Relaxed point defects in Pd38Zn6As (Amm2)

Each is one defect in a periodic cell, named by the atoms that it adds and removes. Nearby atoms may have rearranged, and its site needn't be the most stable one. Unless it was free, the lattice is the bulk crystal's, which may come from another functional.

One interstitial C atom (As3CPd114Zn18, net moment 7.9 μB), relaxed in r2SCAN with the lattice free:
136
Lattice="0 -11.6491 0 0 17.4736 -4.346 39.7664 0 0" pbc="T T T"
Pd 0 5.876 -4.339
Pd 4.623 7.774 -4.305
Pd 35.143 7.774 -4.305
Pd 4.623 11.64 -4.305
Pd 35.143 11.64 -4.305
Pd 0 13.538 -4.339
Pd 4.611 15.531 -4.294
Pd 35.155 15.531 -4.294
Pd 1.81 3.882 -3.452
Pd 10.65 3.882 -3.496
Pd 19.883 3.882 -3.515
Pd 29.117 3.882 -3.496
Pd 37.957 3.882 -3.452
Pd 6.332 5.823 -3.493
Pd 14.982 5.823 -3.525
Pd 24.784 5.823 -3.525
Pd 33.434 5.823 -3.493
Pd 1.923 7.752 -3.455
Pd 10.653 7.765 -3.498
Pd 19.883 7.764 -3.515
Pd 29.114 7.765 -3.498
Pd 37.843 7.752 -3.455
Pd 6.355 9.707 -3.505
Pd 14.982 9.707 -3.526
Pd 24.784 9.707 -3.526
Pd 33.411 9.707 -3.505
Pd 10.653 11.649 -3.498
Pd 19.883 11.649 -3.515
Pd 29.114 11.649 -3.498
Pd 1.923 11.661 -3.455
Pd 37.843 11.661 -3.455
Pd 6.332 13.59 -3.494
Pd 14.982 13.59 -3.526
Pd 24.784 13.59 -3.526
Pd 33.434 13.59 -3.494
Pd 16.715 -0.001 -2.652
Pd 23.051 -0.001 -2.652
Pd 16.716 3.882 -2.652
Pd 23.05 3.882 -2.652
Pd 16.715 7.765 -2.652
Pd 23.051 7.765 -2.652
Pd 8.072 -0.001 -2.602
Pd 31.694 -0.001 -2.602
Pd 12.4 1.94 -2.6
Pd 27.366 1.94 -2.6
Pd 3.786 1.958 -2.551
Pd 35.981 1.958 -2.551
Pd 8.065 3.882 -2.603
Pd 31.701 3.882 -2.603
Pd 3.786 5.807 -2.551
Pd 12.4 5.824 -2.6
Pd 27.366 5.824 -2.6
Pd 35.981 5.807 -2.551
Pd 8.072 7.766 -2.602
Pd 31.694 7.766 -2.602
Pd 12.4 9.707 -2.6
Pd 27.367 9.707 -2.6
Pd 3.832 9.707 -2.544
Pd 35.935 9.707 -2.544
Zn 14.148 -3.884 -1.773
Zn 25.618 -3.884 -1.773
Pd 1.277 -1.942 -1.791
Zn 9.8 -1.942 -1.754
Pd 18.503 -1.942 -1.797
Pd 21.263 -1.942 -1.797
Zn 29.966 -1.942 -1.754
Pd 38.489 -1.942 -1.791
Zn 14.148 -0.001 -1.773
Zn 25.618 -0.001 -1.773
Zn 9.804 1.94 -1.755
Pd 18.503 1.941 -1.796
Pd 21.263 1.941 -1.796
Zn 29.962 1.94 -1.755
Zn 14.149 3.882 -1.773
Zn 25.617 3.882 -1.773
Zn 9.804 5.824 -1.755
Pd 18.503 5.824 -1.796
Pd 21.263 5.824 -1.796
Zn 29.962 5.824 -1.755
Zn 5.475 -3.89 -1.722
Zn 34.291 -3.89 -1.722
Zn 5.475 0.005 -1.722
Zn 34.291 0.005 -1.722
Pd 1.248 1.914 -1.712
Pd 38.519 1.914 -1.712
Zn 5.461 3.882 -1.715
Zn 34.306 3.882 -1.715
Pd 1.248 5.85 -1.712
Pd 38.519 5.85 -1.712
As 19.883 -7.767 -0.959
As 19.883 -3.884 -0.959
As 19.883 -0.001 -0.959
Pd 11.551 -7.767 -0.906
Pd 28.216 -7.767 -0.906
Pd 7.202 -5.822 -0.906
Pd 15.849 -5.825 -0.922
Pd 23.917 -5.825 -0.922
Pd 32.565 -5.822 -0.906
Pd 11.547 -3.883 -0.906
Pd 28.219 -3.883 -0.906
Pd 7.194 -1.942 -0.905
Pd 15.849 -1.942 -0.923
Pd 23.918 -1.942 -0.923
Pd 32.572 -1.942 -0.905
Pd 11.547 -0.002 -0.906
Pd 28.219 -0.002 -0.906
Pd 7.202 1.937 -0.906
Pd 15.849 1.941 -0.922
Pd 23.917 1.941 -0.922
Pd 32.565 1.937 -0.906
Pd 2.859 -7.767 -0.794
Pd 36.907 -7.767 -0.794
Pd 2.919 -3.889 -0.816
Pd 36.847 -3.889 -0.816
Pd 2.919 0.005 -0.816
Pd 36.847 0.005 -0.816
C 0 -1.942 -0.163
Pd 13.286 -9.709 -0.011
Pd 26.48 -9.709 -0.011
Pd 0 -7.767 -0.047
Pd 8.97 -7.767 -0.021
Pd 17.654 -7.767 -0.016
Pd 22.112 -7.767 -0.016
Pd 30.796 -7.767 -0.021
Pd 13.286 -5.825 -0.011
Pd 26.48 -5.825 -0.011
Pd 8.963 -3.883 -0.014
Pd 17.654 -3.884 -0.016
Pd 22.112 -3.884 -0.016
Pd 30.803 -3.883 -0.014
Pd 13.285 -1.942 -0.01
Pd 26.482 -1.942 -0.01
Pd 8.963 -0.002 -0.014
Pd 17.654 -0.001 -0.016
Pd 22.112 -0.001 -0.016
Pd 30.803 -0.002 -0.014
